Relaxed structures: P63/mmc TiSe(10-10) on I4/mmm Bi2O2Se(112)

5 cells of TiSe(10-10) on 3 of Bi2O2Se(112), with [0001] along [11-1]; the film is strained by −0.8% and −3.5% in the plane and +1.6% along its normal. The learned potential PET-MAD placed the film on the substrate, for up to three pairs of terminations. DFT then relaxed up to 6 Å on each side of the interface, with the rest of the substrate held and the rest of the film rigid, and the same atoms of each slab alone.

The interface (54 Bi, 54 O, 67 Se and 40 Ti atoms), relaxed in r2SCAN+rVV10:
215
Lattice="0 6.7008 0 -16.4805 0 0 0 0 48" pbc="T T F"
Bi -13.736 0.804 6.852
Bi -8.242 0.804 6.852
Bi -2.749 0.804 6.852
Se -10.995 2.231 7.213
Se -5.501 2.231 7.213
Se -0.007 2.231 7.213
O -15.046 5.794 7.19
O -12.426 5.794 7.189
O -9.552 5.794 7.19
O -6.933 5.794 7.189
O -4.059 5.794 7.19
O -1.439 5.794 7.189
Bi -13.737 4.15 7.825
Bi -8.243 4.15 7.825
Bi -2.75 4.15 7.825
Bi -10.989 6.309 8.776
Bi -5.495 6.309 8.776
Bi -0.002 6.309 8.776
Se -13.735 1.183 9.577
Se -8.241 1.183 9.577
Se -2.748 1.183 9.577
O -15.085 4.517 9.595
O -12.387 4.517 9.593
O -9.591 4.517 9.595
O -6.894 4.517 9.593
O -4.098 4.517 9.595
O -1.4 4.517 9.593
Bi -10.986 2.854 10.279
Bi -5.492 2.854 10.279
Bi 0.001 2.854 10.279
Bi -13.734 5.119 11.374
Bi -8.24 5.119 11.374
Bi -2.747 5.119 11.374
Se -10.987 0.055 12.11
Se -5.494 0.055 12.11
Se 0 0.055 12.11
O -15.107 3.405 12.11
O -12.36 3.405 12.11
O -9.614 3.405 12.11
O -6.867 3.405 12.11
O -4.12 3.405 12.11
O -1.373 3.405 12.11
Bi -13.734 1.692 12.846
Bi -8.24 1.692 12.846
Bi -2.747 1.692 12.846
Bi -10.987 3.993 13.88
Bi -5.494 3.993 13.88
Bi 0 3.993 13.88
O -15.107 2.279 14.615
O -12.36 2.279 14.615
O -9.614 2.279 14.615
O -6.867 2.279 14.615
O -4.12 2.279 14.615
O -1.373 2.279 14.615
Se -13.734 5.63 14.615
Se -8.24 5.63 14.615
Se -2.747 5.63 14.615
Bi -10.987 0.566 15.351
Bi -5.494 0.566 15.351
Bi 0 0.566 15.351
Bi -13.734 2.867 16.385
Bi -8.24 2.867 16.385
Bi -2.747 2.867 16.385
O -15.107 1.153 17.121
O -12.36 1.153 17.121
O -9.614 1.153 17.121
O -6.867 1.153 17.121
O -4.12 1.153 17.121
O -1.373 1.153 17.121
Se -10.987 4.504 17.121
Se -5.494 4.504 17.121
Se 0 4.504 17.121
Bi -13.734 6.141 17.856
Bi -8.24 6.141 17.856
Bi -2.747 6.141 17.856
Bi -10.987 1.741 18.89
Bi -5.494 1.741 18.89
Bi 0 1.741 18.89
O -15.107 0.027 19.626
O -12.36 0.027 19.626
O -9.614 0.027 19.626
O -6.867 0.027 19.626
O -4.12 0.027 19.626
O -1.373 0.027 19.626
Se -13.734 3.378 19.626
Se -8.24 3.378 19.626
Se -2.747 3.378 19.626
Bi -10.987 5.015 20.362
Bi -5.494 5.015 20.362
Bi 0 5.015 20.362
Bi -13.734 0.615 21.396
Bi -8.24 0.615 21.396
Bi -2.747 0.615 21.396
Se -10.987 2.252 22.131
Se -5.494 2.252 22.131
Se 0 2.252 22.131
O -15.107 5.602 22.131
O -12.36 5.602 22.131
O -9.614 5.602 22.131
O -6.867 5.602 22.131
O -4.12 5.602 22.131
O -1.373 5.602 22.131
Bi -13.732 3.871 22.957
Bi -8.244 3.871 22.957
Bi -2.748 3.86 22.956
Bi -10.988 6.335 23.762
Bi -5.488 6.316 23.767
Bi -0.006 6.315 23.767
Se -13.738 1.12 24.549
Se -8.237 1.12 24.549
Se -2.747 1.083 24.528
O -15.124 4.525 24.689
O -6.849 4.528 24.69
O -4.131 4.516 24.705
O -1.363 4.517 24.706
O -12.354 4.562 24.676
O -9.62 4.561 24.674
Bi -10.99 2.946 25.528
Bi -5.503 2.875 25.52
Bi 0 2.875 25.519
Bi -13.75 5.041 26.425
Bi -8.231 5.042 26.425
Bi -2.75 4.961 26.441
O -4.073 3.381 27.103
O -1.435 3.374 27.1
O -15.067 3.456 27.11
O -12.404 3.509 27.093
O -9.585 3.518 27.096
O -6.921 3.452 27.11
Bi -13.758 1.95 28.073
Bi -8.236 1.951 28.073
Bi -2.756 1.901 28.165
Se -16.343 1.193 28.99
Se -5.654 1.19 28.99
Se -10.997 1.22 29.311
Se -11.001 4.673 29.802
Se -4.393 4.757 29.885
Se -1.13 4.76 29.885
Se -14.217 4.981 29.859
Se -7.785 4.984 29.858
Ti -15.782 3.008 30.686
Ti -12.63 2.966 30.727
Ti -9.371 2.967 30.728
Ti -6.226 3.007 30.68
Ti -2.759 3.135 30.977
Ti -16.007 6.339 31.119
Ti -5.994 6.339 31.12
Ti -12.427 6.362 31.158
Ti -9.577 6.363 31.158
Ti -2.763 6.261 31.253
Se -14.26 1.368 31.953
Se -7.743 1.367 31.953
Se -4.406 1.449 31.999
Se -1.117 1.447 31.999
Se -11.002 1.548 32.227
Se -15.94 4.575 32.941
Se -6.063 4.574 32.941
Se -12.644 4.581 32.973
Se -9.359 4.582 32.973
Se -2.761 4.604 33.07
Ti -14.301 6.35 33.849
Ti -7.7 6.349 33.85
Ti -4.434 6.359 33.841
Ti -1.089 6.359 33.842
Ti -11.002 6.329 33.855
Ti -14.291 2.962 34.055
Ti -7.714 2.962 34.055
Ti -4.39 2.976 34.117
Ti -1.132 2.976 34.114
Ti -11 2.997 34.244
Se -15.939 1.27 35.049
Se -6.064 1.27 35.05
Se -12.663 1.258 35.075
Se -9.34 1.257 35.075
Se -2.761 1.26 35.059
Se -14.297 4.69 36.037
Se -11.001 4.69 36.037
Se -7.704 4.69 36.037
Se -4.408 4.69 36.037
Se -1.112 4.69 36.037
Ti -15.946 3.055 37.093
Ti -12.65 3.055 37.093
Ti -9.354 3.055 37.093
Ti -6.058 3.055 37.093
Ti -2.762 3.055 37.093
Ti -15.947 6.32 37.097
Ti -12.65 6.32 37.097
Ti -9.354 6.32 37.097
Ti -6.058 6.32 37.097
Ti -2.762 6.32 37.097
Se -14.3 1.34 37.939
Se -11.003 1.34 37.939
Se -7.707 1.34 37.939
Se -4.411 1.34 37.939
Se -1.115 1.34 37.939
Se -15.945 4.688 39.203
Se -12.649 4.688 39.203
Se -9.353 4.688 39.203
Se -6.057 4.688 39.203
Se -2.761 4.688 39.203
Ti -14.297 2.814 39.86
Ti -11.001 2.814 39.86
Ti -7.704 2.814 39.86
Ti -4.408 2.814 39.86
Ti -1.112 2.814 39.86
Ti -14.299 6.558 39.857
Ti -11.002 6.558 39.857
Ti -7.706 6.558 39.857
Ti -4.41 6.558 39.857
Ti -1.114 6.558 39.857
Se -15.945 1.336 41.193
Se -12.649 1.336 41.193
Se -9.353 1.336 41.193
Se -6.057 1.336 41.193
Se -2.761 1.336 41.193

The strained slab of P63/mmc TiSe(10-10) alone (40 Se and 40 Ti atoms), relaxed in r2SCAN+rVV10:
80
Lattice="0 6.7008 0 -16.4805 0 0 0 0 25.6" pbc="T T F"
Se -14.298 4.7 7.146
Se -11.002 4.708 7.146
Se -7.706 4.699 7.146
Se -4.41 4.705 7.146
Se -1.114 4.704 7.146
Ti -15.949 3.182 8.432
Ti -12.644 3.182 8.428
Ti -9.361 3.182 8.43
Ti -6.053 3.182 8.431
Ti -2.762 3.182 8.427
Ti -15.943 6.224 8.428
Ti -12.656 6.224 8.431
Ti -9.347 6.224 8.43
Ti -6.062 6.224 8.429
Ti -2.761 6.224 8.432
Se -11.002 1.349 9.105
Se -14.298 1.356 9.105
Se -7.706 1.356 9.105
Se -4.41 1.351 9.105
Se -1.114 1.352 9.105
Se -15.946 4.705 10.343
Se -12.65 4.701 10.343
Se -9.354 4.703 10.343
Se -6.058 4.704 10.343
Se -2.762 4.701 10.343
Ti -14.301 2.986 11.171
Ti -11 2.984 11.164
Ti -7.705 2.986 11.172
Ti -4.412 2.985 11.167
Ti -1.11 2.985 11.168
Ti -14.295 6.422 11.164
Ti -11.004 6.42 11.17
Ti -7.706 6.422 11.163
Ti -4.407 6.42 11.168
Ti -1.117 6.421 11.167
Se -15.946 1.35 12.274
Se -12.65 1.353 12.274
Se -9.354 1.351 12.274
Se -6.058 1.351 12.274
Se -2.762 1.353 12.274
Se -14.296 4.705 13.276
Se -11 4.705 13.276
Se -7.704 4.705 13.276
Se -4.407 4.705 13.276
Se -1.111 4.705 13.276
Ti -15.945 3.07 14.332
Ti -12.649 3.07 14.332
Ti -9.353 3.07 14.332
Ti -6.057 3.07 14.332
Ti -2.761 3.07 14.332
Ti -15.946 6.334 14.336
Ti -12.65 6.334 14.336
Ti -9.354 6.334 14.336
Ti -6.057 6.334 14.336
Ti -2.761 6.334 14.336
Se -14.299 1.354 15.178
Se -11.002 1.354 15.178
Se -7.706 1.354 15.178
Se -4.41 1.354 15.178
Se -1.114 1.354 15.178
Se -15.944 4.702 16.442
Se -12.648 4.702 16.442
Se -9.352 4.702 16.442
Se -6.056 4.702 16.442
Se -2.76 4.702 16.442
Ti -14.296 2.829 17.099
Ti -11 2.829 17.099
Ti -7.704 2.829 17.099
Ti -4.407 2.829 17.099
Ti -1.111 2.829 17.099
Ti -14.298 6.573 17.096
Ti -11.002 6.573 17.096
Ti -7.705 6.573 17.096
Ti -4.409 6.573 17.096
Ti -1.113 6.573 17.096
Se -15.944 1.351 18.432
Se -12.648 1.351 18.432
Se -9.352 1.351 18.432
Se -6.056 1.351 18.432
Se -2.76 1.351 18.432
